Relaxed point defects in Sb3AsS6 (Pmc21)

Each is one defect in a periodic cell, named by the atoms that it adds and removes. Nearby atoms may have rearranged, and its site needn't be the most stable one. Unless it was free, the lattice is the bulk crystal's, which may come from another functional.

Ge in place of one As atom (As5GeS36Sb18, charge +1), loosely relaxed in r2SCAN+rVV10:
60
Lattice="0 -11.0605 0 -11.2973 0 0 0 0 -11.5285" pbc="T T T"
Sb -11.237 -10.15 -11.519
Sb -7.499 -10.206 -11.458
S -3.747 -4.354 -11.434
S -0.097 -4.194 -11.415
S -1.89 -8.99 -10.403
S -5.65 -8.86 -10.412
S -9.344 -9.042 -10.297
Sb -1.894 -2.551 -10.252
Sb -9.501 -2.509 -10.236
Sb -5.623 -2.371 -10.083
S -11.294 -0.775 -9.577
S -3.835 -0.7 -9.573
S -7.509 -0.746 -9.491
S -9.388 -6.075 -8.572
S -1.852 -6.06 -8.596
S -5.617 -6.072 -8.546
Sb -11.261 -7.869 -7.854
Sb -7.487 -7.863 -7.845
Sb -3.733 -7.88 -7.843
S -11.246 -3.448 -7.563
S -7.487 -3.475 -7.518
S -3.752 -3.458 -7.533
As -1.84 -4.73 -6.762
S -9.402 -9.577 -6.725
S -5.61 -9.562 -6.742
S -1.86 -9.563 -6.696
As -9.39 -4.743 -6.73
As -5.621 -4.735 -6.7
Sb -7.521 -0.878 -5.773
S -11.279 -6.78 -5.651
Sb -3.762 -0.892 -5.723
Sb -0.012 -0.838 -5.741
S -7.518 -6.798 -5.625
S -3.726 -6.79 -5.625
S -1.873 -2.161 -4.653
S -9.413 -2.11 -4.695
S -5.658 -2.147 -4.634
Sb -9.397 -8.589 -4.463
Sb -5.631 -8.552 -4.482
Sb -1.872 -8.529 -4.447
S -11.289 -10.326 -3.757
S -7.513 -10.329 -3.814
S -3.743 -10.316 -3.784
S -9.499 -4.905 -3.17
S -5.658 -5.03 -2.829
S -1.872 -4.983 -2.778
Sb -7.647 -3.297 -2.207
Sb -3.887 -3.185 -2.105
Sb -0.131 -3.039 -2.105
S -7.45 -7.692 -1.822
S -3.775 -7.577 -1.703
Ge -9.152 -6.253 -1.447
S -11.02 -7.427 -1.274
As -5.627 -6.378 -0.959
S -9.405 -1.508 -0.968
S -1.958 -1.448 -0.961
S -5.75 -1.681 -0.925
As -1.962 -6.05 -0.811
Sb -3.792 -10.074 -0.057
S -7.981 -4.73 -0.119

Ge in place of one As atom (As5GeS36Sb18, atomic moments summing to 0.7 μB), relaxed in r2SCAN+rVV10:
60
Lattice="0 -11.0605 0 -11.2973 0 0 0 0 -11.5285" pbc="T T T"
Sb -7.534 -10.166 -11.502
Sb -3.779 -10.18 -11.522
Sb -0.003 -10.149 -11.519
S -7.646 -4.376 -11.466
S -11.285 -4.269 -11.419
S -3.797 -4.207 -11.371
S -9.42 -8.877 -10.432
S -5.64 -8.901 -10.421
S -1.908 -8.939 -10.398
Sb -9.446 -2.483 -10.243
Sb -5.646 -2.452 -10.218
Sb -1.897 -2.525 -10.245
S -0.005 -0.724 -9.564
S -7.551 -0.699 -9.542
S -3.799 -0.743 -9.543
S -5.625 -6.074 -8.551
S -1.854 -6.071 -8.559
S -9.386 -6.071 -8.544
Sb -11.269 -7.885 -7.847
Sb -7.494 -7.879 -7.846
Sb -3.733 -7.89 -7.834
S -11.254 -3.469 -7.534
S -7.496 -3.465 -7.533
S -3.74 -3.474 -7.535
S -9.395 -9.573 -6.723
S -5.618 -9.572 -6.729
S -1.859 -9.575 -6.726
As -9.379 -4.727 -6.71
As -5.616 -4.74 -6.712
As -1.85 -4.749 -6.717
Sb -7.522 -0.895 -5.779
Sb -3.765 -0.901 -5.767
Sb -0.011 -0.893 -5.78
S -11.285 -6.811 -5.62
S -7.513 -6.819 -5.615
S -3.743 -6.802 -5.618
S -5.652 -2.154 -4.667
S -1.887 -2.163 -4.673
S -9.416 -2.131 -4.682
Sb -9.382 -8.577 -4.458
Sb -5.62 -8.578 -4.457
Sb -1.852 -8.584 -4.449
S -3.75 -10.357 -3.798
S -11.29 -10.35 -3.804
S -7.512 -10.345 -3.806
S -9.453 -4.922 -2.913
S -5.641 -4.979 -2.819
S -1.919 -4.977 -2.795
Sb -7.584 -3.209 -2.134
Sb -3.802 -3.153 -2.074
Sb -0.035 -3.174 -2.117
S -7.481 -7.583 -1.781
S -3.786 -7.628 -1.812
S -0.095 -7.588 -1.742
As -5.651 -6.35 -0.992
As -1.904 -6.364 -0.975
Ge -9.35 -6.227 -1.02
S -9.422 -1.481 -0.979
S -5.7 -1.482 -0.956
S -1.898 -1.463 -0.948

Ge in place of one As atom (As11GeS72Sb36, charge -1), relaxed in r2SCAN+rVV10:
120
Lattice="11.2973 11.0605 0 11.2973 -11.0605 0 0 11.0605 -11.5285" pbc="T T T"
S 7.552 6.841 -11.394
S 11.304 6.822 -11.415
S 15.054 6.819 -11.414
S 7.51 17.903 -11.391
S 11.299 17.855 -11.402
S 15.061 17.854 -11.405
S 9.427 2.156 -10.46
S 13.185 2.162 -10.456
S 5.643 13.218 -10.458
S 13.184 13.23 -10.47
S 9.396 13.218 -10.442
S 16.969 13.219 -10.443
Sb 1.883 8.545 -10.274
Sb 5.653 8.565 -10.262
Sb 9.419 8.586 -10.251
Sb 20.714 8.565 -10.262
Sb 13.181 8.632 -10.244
Sb 16.942 8.583 -10.248
S 11.304 -0.716 -9.587
S 3.762 10.342 -9.588
S 7.531 10.349 -9.569
S 18.829 10.348 -9.57
S 11.299 10.38 -9.591
S 15.061 10.38 -9.589
S 5.651 4.961 -8.596
S 9.422 4.96 -8.59
S 13.182 4.96 -8.586
S 16.942 4.961 -8.59
S 9.417 16.021 -8.598
S 13.185 16.023 -8.594
Sb 7.535 3.15 -7.873
Sb 11.296 3.147 -7.871
Sb 15.068 3.148 -7.87
Sb 7.531 14.211 -7.874
Sb 11.297 14.215 -7.881
Sb 15.069 14.212 -7.879
S 11.303 -3.498 -7.58
S 3.769 7.563 -7.577
S 7.538 7.561 -7.578
S 11.301 7.567 -7.575
S 15.065 7.568 -7.573
S 18.83 7.562 -7.578
S 5.653 1.458 -6.761
S 9.413 1.454 -6.76
S 16.95 1.454 -6.76
As 1.884 6.297 -6.755
As 5.651 6.287 -6.754
As 9.414 6.295 -6.752
As 16.949 6.297 -6.752
As 20.712 6.286 -6.755
S 9.413 12.518 -6.766
S 13.181 12.515 -6.762
S 13.182 1.466 -6.738
As 13.18 6.297 -6.75
Sb 7.53 -0.928 -5.801
Sb 11.295 -0.926 -5.811
Sb 15.064 -0.926 -5.809
Sb 7.535 10.13 -5.8
Sb 11.295 10.134 -5.807
Sb 15.065 10.136 -5.806
S 3.767 4.231 -5.659
S 7.53 4.237 -5.659
S 18.834 4.237 -5.66
S 11.299 15.292 -5.66
S 11.299 4.226 -5.645
S 15.063 4.225 -5.644
S 9.415 -2.183 -4.703
S 13.177 -2.177 -4.704
S 5.644 8.878 -4.702
S 9.415 8.872 -4.699
S 13.178 8.886 -4.71
S 16.942 8.875 -4.701
Sb 5.655 2.461 -4.49
Sb 9.428 2.454 -4.476
Sb 13.181 2.482 -4.475
Sb 16.936 2.456 -4.477
Sb 9.412 13.517 -4.495
Sb 13.182 13.516 -4.493
S 3.766 0.686 -3.836
S 7.526 0.677 -3.831
S 11.297 0.685 -3.837
S 15.063 0.686 -3.837
S 18.834 0.676 -3.832
S 11.297 11.746 -3.837
S 9.41 -4.968 -2.828
S 13.179 -4.968 -2.834
S 5.649 6.09 -2.827
S 9.391 6.06 -2.813
S 13.179 6.066 -2.826
S 16.967 6.065 -2.815
Sb 7.504 -3.161 -2.087
Sb 11.29 -3.156 -2.097
Sb 15.066 -3.16 -2.096
Sb 11.33 7.797 -2.133
Sb 15.024 7.802 -2.135
Sb 7.554 7.897 -2.087
S 11.304 -7.591 -1.826
S 7.463 3.434 -1.844
S 11.123 3.412 -1.818
S 15.23 3.416 -1.822
S 18.89 3.436 -1.844
S 3.754 3.468 -1.824
As 9.422 -6.325 -1.009
As 13.175 -6.308 -1.005
S 5.645 -1.47 -0.981
S 9.422 -1.453 -0.982
S 13.179 -1.454 -0.995
S 16.938 -1.457 -0.981
As 9.381 4.637 -1.007
As 16.971 4.642 -1.01
As 5.631 4.734 -1.007
S 9.416 9.591 -0.982
S 13.18 9.56 -1.003
Ge 13.179 4.748 -0.812
Sb 11.286 0.94 -0.053
Sb 15.084 0.937 -0.052
Sb 11.31 -10.179 -0.017
Sb 3.766 0.879 -0.018
Sb 7.522 0.874 -0.016
Sb 18.845 0.874 -0.016

Sn in place of one As atom (As5S36Sb18Sn, charge -1), relaxed in r2SCAN+rVV10:
60
Lattice="0 -11.0605 0 -11.2973 0 0 0 0 -11.5285" pbc="T T T"
Sb -3.764 -10.203 -11.508
S -7.517 -4.17 -11.388
S -0.028 -4.174 -11.381
S -3.766 -4.126 -11.353
S -9.398 -8.92 -10.461
S -5.642 -8.878 -10.44
S -1.88 -8.885 -10.448
Sb -5.634 -2.451 -10.221
Sb -9.406 -2.42 -10.237
Sb -1.878 -2.438 -10.232
S -7.537 -0.656 -9.556
S -11.283 -0.649 -9.556
S -3.771 -0.66 -9.507
S -9.404 -6.085 -8.564
S -5.646 -6.073 -8.613
S -1.833 -6.081 -8.601
Sb -11.29 -7.898 -7.889
Sb -7.5 -7.898 -7.884
Sb -3.745 -7.901 -7.89
S -11.267 -3.451 -7.597
S -7.566 -3.47 -7.567
S -3.713 -3.514 -7.571
S -9.395 -9.579 -6.755
S -5.618 -9.588 -6.796
S -1.915 -9.579 -6.791
As -9.369 -4.691 -6.75
As -1.848 -4.748 -6.759
As -5.537 -4.834 -6.73
Sb -7.537 -0.926 -5.864
Sb -0.038 -0.916 -5.868
Sb -3.788 -0.899 -5.786
S -7.518 -6.831 -5.65
S -3.789 -6.72 -5.721
S 0 -6.864 -5.636
S -5.68 -2.182 -4.731
S -1.891 -2.169 -4.723
S -9.45 -2.099 -4.738
Sb -9.405 -8.551 -4.503
Sb -5.662 -8.618 -4.484
Sb -1.841 -8.604 -4.482
S -7.517 -10.36 -3.88
S -0.021 -10.344 -3.878
S -3.771 -10.401 -3.815
S -9.424 -4.88 -2.852
S -5.622 -4.924 -2.807
S -1.93 -4.937 -2.805
Sb -11.276 -3.203 -2.125
Sb -7.583 -3.196 -2.132
Sb -3.782 -3.108 -2.061
S -7.291 -7.665 -1.897
S -0.285 -7.681 -1.884
S -3.795 -7.632 -1.888
As -5.614 -6.414 -1.04
As -1.954 -6.42 -1.037
S -9.418 -1.435 -0.989
S -5.65 -1.391 -0.927
S -1.887 -1.363 -0.931
Sn -9.421 -6.346 -0.643
Sb -7.492 -10.167 -0.029
Sb -0.022 -10.17 -0.036

Sn in place of one As atom (As5S36Sb18Sn, charge +1), loosely relaxed in r2SCAN+rVV10:
60
Lattice="0 -11.0605 0 -11.2973 0 0 0 0 -11.5285" pbc="T T T"
S -11.179 -4.504 -11.444
S -7.671 -4.527 -11.444
S -3.785 -4.105 -11.3
S -9.421 -8.575 -10.632
S -5.612 -8.96 -10.434
S -1.907 -8.957 -10.429
Sb -5.614 -2.398 -10.185
Sb -1.941 -2.409 -10.19
Sb -9.424 -2.339 -10.176
S -3.77 -0.713 -9.542
S -11.226 -0.582 -9.542
S -7.609 -0.579 -9.534
S -5.641 -6.077 -8.574
S -1.85 -6.072 -8.572
S -9.396 -6.061 -8.519
Sb -11.277 -7.874 -7.84
Sb -7.509 -7.879 -7.837
Sb -3.742 -7.886 -7.839
S -11.251 -3.454 -7.528
S -7.512 -3.454 -7.532
S -3.735 -3.474 -7.538
S -5.622 -9.586 -6.754
S -1.875 -9.586 -6.751
S -9.4 -9.589 -6.731
As -5.634 -4.754 -6.734
As -1.857 -4.756 -6.727
As -9.393 -4.707 -6.693
Sb -7.534 -0.918 -5.762
Sb -0.017 -0.927 -5.76
Sb -3.776 -0.94 -5.741
S -7.511 -6.817 -5.618
S -3.752 -6.793 -5.638
S 0 -6.815 -5.618
S -9.422 -2.15 -4.656
S -5.67 -2.189 -4.647
S -1.887 -2.193 -4.646
Sb -9.406 -8.593 -4.475
Sb -5.637 -8.59 -4.486
Sb -1.873 -8.592 -4.482
S -3.761 -10.372 -3.806
S -0.003 -10.35 -3.807
S -7.523 -10.348 -3.808
S -9.426 -4.981 -2.976
S -5.576 -4.978 -2.779
S -1.981 -4.984 -2.765
Sb -11.268 -3.295 -2.109
Sb -7.604 -3.304 -2.114
Sb -3.785 -3.121 -2.058
S -3.79 -7.665 -1.815
S -7.378 -7.61 -1.798
S -0.173 -7.602 -1.777
As -5.61 -6.362 -0.959
S -9.426 -1.547 -0.982
As -1.952 -6.366 -0.944
S -5.756 -1.461 -0.92
S -1.799 -1.462 -0.921
Sn -9.414 -6.292 -0.837
Sb -7.503 -10.121 -0.058
Sb -3.756 -10.134 -0.101
Sb -0.018 -10.119 -0.064

Sn in place of one As atom (As5S36Sb18Sn, charge -3), relaxed in r2SCAN+rVV10:
60
Lattice="0 -11.0605 0 -11.2973 0 0 0 0 -11.5285" pbc="T T T"
Sb -3.771 -10.273 -11.516
S -7.514 -4.168 -11.379
S -0.037 -4.239 -11.419
S -3.752 -4.115 -11.352
S -9.364 -8.939 -10.451
S -5.639 -8.953 -10.442
S -1.888 -8.91 -10.438
Sb -9.407 -2.402 -10.253
Sb -1.869 -2.439 -10.256
Sb -5.635 -2.527 -10.133
S -7.557 -0.683 -9.531
S -3.753 -0.705 -9.491
S -11.276 -0.623 -9.511
S -5.629 -6.048 -8.763
S -9.45 -6.153 -8.488
S -1.8 -6.162 -8.488
Sb -11.286 -8.013 -7.848
Sb -7.464 -7.818 -7.837
Sb -3.782 -7.842 -7.839
S -3.27 -3.382 -7.686
S -8.038 -3.314 -7.704
S -0.012 -3.498 -7.574
As -5.591 -4.116 -7.46
S -1.927 -9.655 -6.757
S -5.637 -9.64 -6.756
S -9.351 -9.623 -6.713
As -1.765 -4.71 -6.682
As -9.503 -4.648 -6.712
Sb -7.554 -0.894 -5.822
Sb -3.773 -0.903 -5.797
Sb -0.02 -0.87 -5.771
S -11.291 -6.995 -5.586
S -7.486 -6.86 -5.574
S -3.799 -6.855 -5.61
S -5.669 -2.263 -4.848
S -1.872 -2.185 -4.695
S -9.436 -2.144 -4.694
Sb -9.387 -8.566 -4.467
Sb -5.666 -8.616 -4.472
Sb -1.915 -8.608 -4.48
S -7.522 -10.411 -3.821
S -3.78 -10.45 -3.805
S -0.008 -10.373 -3.82
S -1.924 -4.973 -2.82
S -9.412 -4.909 -2.834
S -5.619 -4.903 -2.774
Sb -11.281 -3.277 -2.154
Sb -7.568 -3.133 -2.106
Sb -3.819 -3.012 -2.037
S -7.286 -7.666 -1.871
S -3.792 -7.643 -1.884
S -0.256 -7.706 -1.845
S -5.643 -1.317 -1.083
As -5.608 -6.404 -1.032
As -1.94 -6.422 -1.04
S -9.428 -1.416 -1.039
S -1.872 -1.33 -0.972
Sn -9.418 -6.35 -0.614
Sb -7.48 -10.23 -0.034
Sb -0.012 -10.161 -0.008

Sn in place of one As atom (As5S36Sb18Sn, atomic moments summing to 0.7 μB), relaxed in r2SCAN+rVV10:
60
Lattice="0 -11.0605 0 -11.2973 0 0 0 0 -11.5285" pbc="T T T"
S -11.276 -4.281 -11.396
S -7.572 -4.301 -11.399
S -3.778 -4.132 -11.327
S -9.417 -8.813 -10.508
S -5.628 -8.92 -10.418
S -1.898 -8.926 -10.42
Sb -1.902 -2.457 -10.218
Sb -9.425 -2.422 -10.213
Sb -5.638 -2.445 -10.208
S -11.27 -0.651 -9.548
S -7.568 -0.651 -9.539
S -3.773 -0.709 -9.525
S -5.638 -6.077 -8.571
S -1.852 -6.076 -8.573
S -9.396 -6.074 -8.545
Sb -11.286 -7.889 -7.857
Sb -7.496 -7.888 -7.852
Sb -3.743 -7.897 -7.849
S -3.738 -3.485 -7.551
S -11.258 -3.466 -7.546
S -7.51 -3.468 -7.546
S -5.621 -9.587 -6.755
S -1.879 -9.588 -6.754
S -9.399 -9.581 -6.733
As -5.62 -4.755 -6.728
As -1.863 -4.755 -6.729
As -9.39 -4.716 -6.717
Sb -7.532 -0.912 -5.791
Sb -3.772 -0.92 -5.764
Sb -0.018 -0.914 -5.793
S -11.292 -6.825 -5.627
S -7.516 -6.826 -5.624
S -3.751 -6.792 -5.646
S -5.665 -2.173 -4.678
S -1.888 -2.179 -4.679
S -9.426 -2.139 -4.687
Sb -9.404 -8.576 -4.475
Sb -5.639 -8.597 -4.474
Sb -1.867 -8.598 -4.473
S -7.522 -10.35 -3.825
S -3.76 -10.377 -3.806
S -0.003 -10.352 -3.825
S -9.434 -4.925 -2.86
S -5.612 -4.955 -2.789
S -1.942 -4.966 -2.775
Sb -11.295 -3.217 -2.109
Sb -7.582 -3.224 -2.114
Sb -3.787 -3.122 -2.056
S -7.333 -7.637 -1.817
S -3.79 -7.646 -1.839
S -0.229 -7.644 -1.796
As -5.604 -6.383 -0.991
As -1.96 -6.395 -0.977
S -9.423 -1.482 -0.976
S -5.69 -1.431 -0.93
S -1.866 -1.42 -0.928
Sn -9.411 -6.34 -0.745
Sb -7.497 -10.166 -0.017
Sb -3.765 -10.192 -0.003
Sb -0.032 -10.163 -0.035

Co in place of one Sb atom (As6CoS36Sb17), loosely relaxed in r2SCAN+rVV10:
60
Lattice="0 -11.0605 0 -11.2973 0 0 0 0 -11.5285" pbc="T T T"
Sb -11.281 -10.166 -11.514
S -7.533 -4.259 -11.434
S -3.767 -4.262 -11.432
S -0.002 -4.303 -11.431
S -5.627 -8.928 -10.462
S -9.391 -8.892 -10.443
S -1.86 -8.895 -10.425
Sb -9.402 -2.483 -10.26
Sb -5.642 -2.507 -10.267
Sb -1.879 -2.495 -10.262
S -11.292 -0.72 -9.565
S -7.529 -0.733 -9.62
S -3.757 -0.738 -9.606
S -5.646 -6.107 -8.662
S -9.736 -6.351 -8.326
S -1.556 -6.331 -8.323
Sb -7.671 -7.905 -7.874
Sb -3.624 -7.902 -7.874
S -7.71 -3.606 -7.653
S -3.59 -3.608 -7.626
S -11.29 -3.464 -7.542
Co -0.006 -7.731 -7.44
S -5.633 -9.654 -6.771
S -9.72 -9.24 -6.819
S -1.596 -9.235 -6.818
As -5.63 -4.897 -6.82
As -9.463 -4.715 -6.667
As -1.818 -4.719 -6.65
Sb -7.577 -0.873 -5.875
Sb -3.73 -0.851 -5.85
Sb -0.009 -0.896 -5.755
S -7.477 -6.804 -5.662
S -3.835 -6.788 -5.665
S -0.008 -6.817 -5.493
S -5.659 -2.128 -4.871
S -1.878 -2.152 -4.676
S -9.436 -2.147 -4.683
Sb -5.663 -8.605 -4.539
Sb -9.476 -8.457 -4.424
Sb -1.838 -8.449 -4.418
S -7.609 -10.352 -3.939
S -3.701 -10.341 -3.914
S -0.011 -10.278 -3.809
S -9.417 -5.003 -2.825
S -5.656 -4.993 -2.847
S -1.902 -5.002 -2.819
Sb -7.552 -3.178 -2.123
Sb -3.77 -3.186 -2.124
Sb -0.011 -3.187 -2.105
S -7.539 -7.605 -1.808
S -3.785 -7.61 -1.802
S -0.018 -7.598 -1.766
As -9.433 -6.32 -0.967
As -5.67 -6.334 -1.005
As -1.91 -6.321 -0.962
S -9.425 -1.491 -1.013
S -5.65 -1.495 -0.996
S -1.875 -1.492 -1.006
Sb -7.524 -10.135 -0.046
Sb -3.725 -10.144 -0.03

Co in place of one Sb atom (As6CoS36Sb17, charge +2), loosely relaxed in r2SCAN+rVV10:
60
Lattice="0 -11.0605 0 -11.2973 0 0 0 0 -11.5285" pbc="T T T"
Sb -0.123 -10.115 -11.478
S -7.648 -4.191 -11.362
S -0.111 -4.2 -11.384
S -5.817 -8.819 -10.552
S -9.521 -8.918 -10.424
S -2.005 -8.813 -10.412
Sb -9.49 -2.567 -10.283
Sb -5.828 -2.409 -10.243
Sb -1.974 -2.31 -10.199
S -7.623 -0.699 -9.568
S -3.9 -0.618 -9.552
S -0.168 -0.692 -9.528
S -5.568 -6.062 -8.563
S -1.353 -6.354 -8.254
S -9.566 -6.311 -8.25
Sb -7.491 -7.853 -7.88
Sb -3.458 -7.948 -7.895
S -7.791 -3.441 -7.653
S -3.404 -3.714 -7.529
S -11.249 -3.434 -7.545
Co -11.105 -7.75 -7.334
S -9.598 -9.331 -6.942
S -5.411 -9.643 -6.791
S -1.48 -9.228 -6.778
As -5.158 -5.059 -6.623
As -1.616 -4.755 -6.6
As -9.386 -4.6 -6.639
Sb -7.529 -1.156 -6.14
Sb -3.668 -0.807 -5.859
Sb -11.244 -0.972 -5.805
S -3.741 -6.698 -5.695
S -7.418 -6.953 -5.547
S -10.971 -6.981 -5.33
S -5.59 -2.126 -4.937
S -9.35 -2.118 -4.687
Sb -9.138 -8.655 -4.554
S -1.794 -2.136 -4.647
Sb -5.496 -8.704 -4.52
Sb -1.589 -8.555 -4.319
S -7.45 -10.419 -4.052
S -3.571 -10.419 -3.849
S -11.09 -10.275 -3.785
S -5.791 -4.955 -2.901
S -9.578 -4.924 -2.882
S -1.965 -4.914 -2.807
S -8.386 -7.959 -2.243
Sb -3.873 -3.114 -2.213
Sb -7.684 -3.112 -2.057
Sb -0.128 -3.148 -2.093
S -0.29 -7.595 -1.773
S -3.765 -7.488 -1.774
As -9.667 -6.42 -1.171
As -5.432 -6.058 -0.977
S -5.743 -1.461 -0.996
S -2.096 -1.503 -1.002
S -9.535 -1.405 -0.965
As -1.98 -6.24 -0.921
Sb -7.666 -10.211 -0.038
Sb -3.888 -10.072 0.001
S -4.043 -4.408 -0.05

Co in place of one Sb atom (As6CoS36Sb17, charge +4), relaxed in r2SCAN+rVV10:
60
Lattice="0 -11.0605 0 -11.2973 0 0 0 0 -11.5285" pbc="T T T"
Sb -3.502 -10.171 -11.469
S -3.599 -4.247 -11.393
S -7.455 -4.137 -11.443
S -10.965 -4.138 -11.329
S -9.174 -8.86 -10.463
Sb -9.189 -2.376 -10.515
S -5.437 -8.923 -10.41
S -1.623 -8.99 -10.258
Sb -5.451 -2.493 -10.274
Sb -1.704 -2.476 -10.305
S -7.421 -0.759 -9.662
S -10.952 -0.825 -9.601
S -3.6 -0.746 -9.54
S -5.732 -6.167 -8.59
S -10.665 -6.353 -8.521
S -8.419 -3.604 -8.335
S -1.387 -6.304 -8.238
Sb -4.026 -8.059 -7.988
Sb -7.787 -7.892 -7.693
S -3.613 -3.728 -7.603
S -0.363 -3.262 -7.589
Co -0.265 -7.996 -7.285
As -9.873 -4.489 -6.964
S -5.876 -9.484 -6.908
S -9.846 -9.331 -6.725
As -5.314 -5.078 -6.652
S -1.894 -9.359 -6.632
As -1.867 -4.531 -6.447
Sb -7.68 -0.9 -5.926
S -3.895 -6.698 -5.832
Sb -3.868 -0.933 -5.836
Sb -0.128 -0.764 -5.781
S -7.72 -6.772 -5.536
S -0.195 -6.984 -5.37
S -5.817 -2.257 -4.993
S -9.523 -2.165 -4.828
S -2.002 -2.151 -4.692
Sb -5.89 -8.606 -4.435
Sb -9.607 -8.381 -4.355
Sb -1.924 -8.697 -4.212
S -7.643 -10.373 -3.984
S -3.985 -10.418 -3.911
S -0.09 -10.386 -3.693
S -9.281 -5 -2.837
S -5.493 -4.986 -2.808
S -1.694 -4.982 -2.724
Sb -7.319 -3.147 -2.209
Sb -11.109 -3.154 -2.129
Sb -3.569 -3.131 -2.083
S -7.346 -7.616 -1.817
S -11.199 -7.622 -1.688
S -3.647 -7.576 -1.712
S -9.229 -1.329 -1.211
As -9.264 -6.315 -0.988
As -5.521 -6.302 -0.961
S -5.467 -1.48 -0.998
S -1.715 -1.45 -1.026
As -1.813 -6.319 -0.896
Sb -7.342 -10.095 -0.076
Sb -11.068 -10.065 -0.022

Co in place of one Sb atom (As6CoS36Sb17, charge -2, atomic moments summing to 1.9 μB), loosely relaxed in r2SCAN+rVV10:
60
Lattice="0 -11.0605 0 -11.2973 0 0 0 0 -11.5285" pbc="T T T"
S -7.538 -4.231 -11.387
S -3.767 -4.225 -11.39
S -5.627 -8.986 -10.473
S -9.256 -8.709 -10.511
S -2.026 -8.706 -10.488
Sb -5.664 -2.599 -10.323
Co -11.286 -9.502 -10.208
Sb -9.448 -2.261 -10.189
Sb -1.846 -2.273 -10.197
S -7.581 -0.671 -9.607
S -3.709 -0.682 -9.595
S -0.003 -0.584 -9.501
S -1.852 -6.152 -8.59
S -9.413 -6.149 -8.597
S -5.632 -6.11 -8.631
Sb -11.285 -8.024 -7.918
Sb -7.534 -7.93 -7.918
Sb -3.741 -7.924 -7.918
S -11.275 -3.555 -7.562
S -7.508 -3.533 -7.603
S -3.724 -3.53 -7.591
S -5.646 -9.673 -6.774
S -9.405 -9.609 -6.761
S -1.873 -9.609 -6.769
As -9.389 -4.81 -6.768
As -5.615 -4.779 -6.791
As -1.843 -4.812 -6.756
Sb -7.547 -0.927 -5.808
Sb -3.793 -0.93 -5.806
Sb -0.013 -0.902 -5.777
S -7.531 -6.845 -5.68
S -3.757 -6.846 -5.677
S -11.293 -6.84 -5.533
S -9.435 -2.191 -4.699
S -5.672 -2.231 -4.742
S -1.894 -2.182 -4.7
Sb -5.647 -8.701 -4.478
Sb -9.431 -8.511 -4.516
Sb -1.854 -8.51 -4.524
S -7.532 -10.415 -3.846
S -3.774 -10.419 -3.844
S 0.001 -10.33 -3.845
S -9.378 -4.992 -2.857
S -1.953 -4.983 -2.874
S -5.661 -4.977 -2.816
Sb -7.559 -3.174 -2.081
Sb -3.769 -3.166 -2.083
Sb -0.013 -3.165 -2.111
S -3.835 -7.659 -1.87
S -7.455 -7.666 -1.848
S -0.037 -7.593 -1.758
As -5.667 -6.428 -1.045
As -1.855 -6.285 -1.016
As -9.586 -6.245 -0.974
S -9.499 -1.5 -1.009
S -5.654 -1.475 -0.985
S -1.806 -1.488 -1.013
Sb -7.564 -10.059 -0.115
Sb -3.688 -10.097 -0.086
S -0.005 -4.483 -0.014

Co in place of one Sb atom (As6CoS36Sb17, charge -1, atomic moments summing to 2.7 μB), relaxed in r2SCAN+rVV10:
60
Lattice="0 -11.0605 0 -11.2973 0 0 0 0 -11.5285" pbc="T T T"
S -11.262 -4.271 -11.43
S -7.553 -4.233 -11.404
S -3.772 -4.172 -11.36
S -9.379 -8.827 -10.551
S -5.62 -8.88 -10.465
S -1.867 -8.865 -10.455
Sb -5.699 -2.469 -10.232
Sb -1.963 -2.457 -10.183
Sb -9.453 -2.388 -10.247
S -7.535 -0.651 -9.603
S -3.776 -0.682 -9.592
S -11.293 -0.625 -9.562
S -9.461 -6.18 -8.579
S -5.572 -6.049 -8.595
S -1.74 -6.093 -8.44
Sb -7.51 -8.041 -7.95
Sb -11.208 -8.023 -7.813
Sb -3.67 -7.781 -7.819
S -11.167 -3.407 -7.621
S -3.359 -3.299 -7.603
S -7.646 -3.584 -7.519
S -9.275 -9.71 -7.017
S -5.63 -9.577 -6.762
As -9.474 -4.768 -6.777
S -1.89 -9.64 -6.701
As -1.774 -4.554 -6.728
As -5.982 -5.061 -6.628
S -7.44 -6.709 -5.792
Sb -3.788 -0.919 -5.792
Sb -0.031 -0.882 -5.715
Sb -7.559 -0.817 -5.733
S -3.717 -6.813 -5.572
S -10.958 -7.222 -5.458
Co -9.604 -9.084 -4.851
S -9.423 -2.149 -4.664
S -5.695 -2.133 -4.669
S -1.901 -2.119 -4.61
Sb -5.618 -8.594 -4.478
Sb -1.773 -8.611 -4.447
S -7.722 -10.134 -3.907
S -3.82 -10.353 -3.807
S -11.226 -10.342 -3.776
S -9.417 -4.942 -2.845
S -5.657 -4.937 -2.813
S -1.919 -4.933 -2.805
Sb -7.542 -3.16 -2.105
Sb -3.772 -3.112 -2.07
Sb -0.032 -3.126 -2.081
S -7.514 -7.552 -1.822
S -3.792 -7.569 -1.811
S -0.069 -7.537 -1.818
As -5.717 -6.316 -0.989
As -1.908 -6.3 -0.98
As -9.492 -6.248 -1
S -9.437 -1.416 -0.995
S -5.663 -1.448 -0.952
S -1.879 -1.433 -0.98
Sb -7.499 -10.101 -0.088
Sb -3.73 -10.107 -0.053
Sb -11.286 -10.148 -0.034
